Relaxed surfaces of TiSi15C16 (I-43m)

Miller indices refer to the conventional cell with roughly a = 8.8 Å. A slab's termination, or an adsorbate's site, needn't be the most stable one. Unless it was free, the lattice is the bulk crystal's, which may come from another functional.

A (110) slab with N2 added as an adsorbate (C32N2Si30Ti2), relaxed in r2SCAN with the first 40 atoms held:
66
Lattice="7.586 0 0 -2.5287 7.1522 0 0 0 25.5508" pbc="T T F"
C 4.396 0.844 6.145
C 1.869 2.644 6.147
C -0.669 4.426 6.145
C 4.388 6.206 6.113
Si 2.648 1.063 6.365
Si 0.119 2.851 6.365
Si 5.165 4.626 6.359
Si 2.639 6.412 6.359
Si 5.056 1.773 7.604
C 6.935 1.754 7.635
C 4.402 3.53 7.636
Si 2.52 3.564 7.617
C 1.86 5.327 7.636
Si -0.014 5.358 7.604
C -0.658 7.123 7.635
Si 5.048 7.139 7.577
C 4.388 6.206 9.118
Si 2.543 0.898 9.201
C 4.434 0.898 9.202
Si -0.001 2.697 9.201
C 1.897 2.683 9.22
C -0.631 4.479 9.202
Si 5.057 4.456 9.199
Si 2.516 6.253 9.199
Ti 0 0 10.757
C 2.007 0 10.757
Si 5.045 1.799 10.757
C -0.669 1.892 10.757
Si 2.529 3.576 10.757
C 4.415 3.582 10.757
Si 0.014 5.356 10.757
C 1.905 5.357 10.757
Si 2.543 0.898 12.313
C 4.434 0.898 12.312
Si -0.001 2.697 12.313
C 1.897 2.683 12.294
C -0.631 4.479 12.312
Si 5.057 4.456 12.315
Si 2.516 6.253 12.315
C 4.388 6.206 12.395
Si 0.008 0.012 13.85
C 1.905 0.005 13.845
C -0.631 1.798 13.845
Si 5.07 1.792 13.833
Si 0 5.377 13.833
Si 2.524 3.57 13.861
C 4.424 3.567 13.856
C 1.888 5.36 13.857
Si 2.538 0.922 15.414
C 4.429 0.856 15.399
Si 0.023 2.701 15.414
C 1.876 2.654 15.358
C -0.669 4.462 15.4
Si 5.026 4.46 15.441
Si 2.529 6.225 15.441
C 4.411 6.238 15.436
Si 0.137 0.194 16.675
Si 5.201 1.957 16.66
Si 0.111 5.556 16.66
C 1.891 0.009 16.922
C -0.623 1.786 16.921
C 4.375 3.513 16.888
C 1.853 5.297 16.889
Ti 2.462 3.481 17.186
N 2.136 3.006 19.335
N 2 2.8 20.404

A (110) slab with N2 added as an adsorbate (C32N2Si30Ti2), relaxed in r2SCAN with the first 40 atoms held:
66
Lattice="7.586 0 0 -2.5287 7.1522 0 0 0 25.5508" pbc="T T F"
Ti 2.442 3.453 5.886
C 1.888 0.01 6.125
C -0.62 1.783 6.125
C 4.357 3.498 6.158
C 1.845 5.274 6.158
Si 0.133 0.188 6.365
Si 5.198 1.951 6.376
Si 0.107 5.551 6.376
C 4.425 0.845 7.637
Si 2.535 0.914 7.638
Si 0.017 2.695 7.638
Si 5.015 4.448 7.599
C -0.678 4.454 7.637
Si 2.522 6.21 7.599
C 4.403 6.227 7.599
C 1.88 2.658 7.707
Si 5.057 1.788 9.197
C 6.944 1.785 9.202
Si 2.528 3.575 9.214
C 4.426 3.566 9.192
Si 0 5.364 9.197
C 1.887 5.361 9.192
C -0.631 7.142 9.202
Si 5.057 7.151 9.18
Si 2.543 0.898 10.738
C 4.434 0.898 10.739
Si -0.001 2.697 10.738
C -0.631 4.479 10.739
Si 5.057 4.456 10.736
C 4.388 6.206 10.656
Si 2.516 6.253 10.736
C 1.897 2.683 10.757
Ti 0 0 12.294
C 2.007 0 12.294
Si 5.045 1.799 12.294
C -0.669 1.892 12.294
Si 2.529 3.576 12.294
C 4.415 3.582 12.294
Si 0.014 5.356 12.294
C 1.905 5.357 12.294
Si 2.548 0.906 13.841
C 4.443 0.906 13.848
Si 0.008 2.707 13.834
C 1.905 2.693 13.842
C -0.626 4.492 13.848
Si 5.06 4.462 13.834
Si 2.521 6.259 13.835
C 4.394 6.212 13.926
Si 5.062 1.778 15.446
C 6.942 1.769 15.408
C 4.408 3.537 15.407
Si 2.525 3.571 15.439
C 1.873 5.338 15.409
Si -0.004 5.377 15.436
C -0.644 7.142 15.405
Si 0.005 0.002 15.458
Si 2.63 1.036 16.743
Si 0.133 2.867 16.677
Si 5.174 4.636 16.673
Si 2.652 6.431 16.682
C 4.403 0.856 16.908
C 1.878 2.652 16.91
C -0.659 4.446 16.903
C 4.406 6.222 16.932
N 2.004 0.147 18.561
N -0.657 7.104 19.63
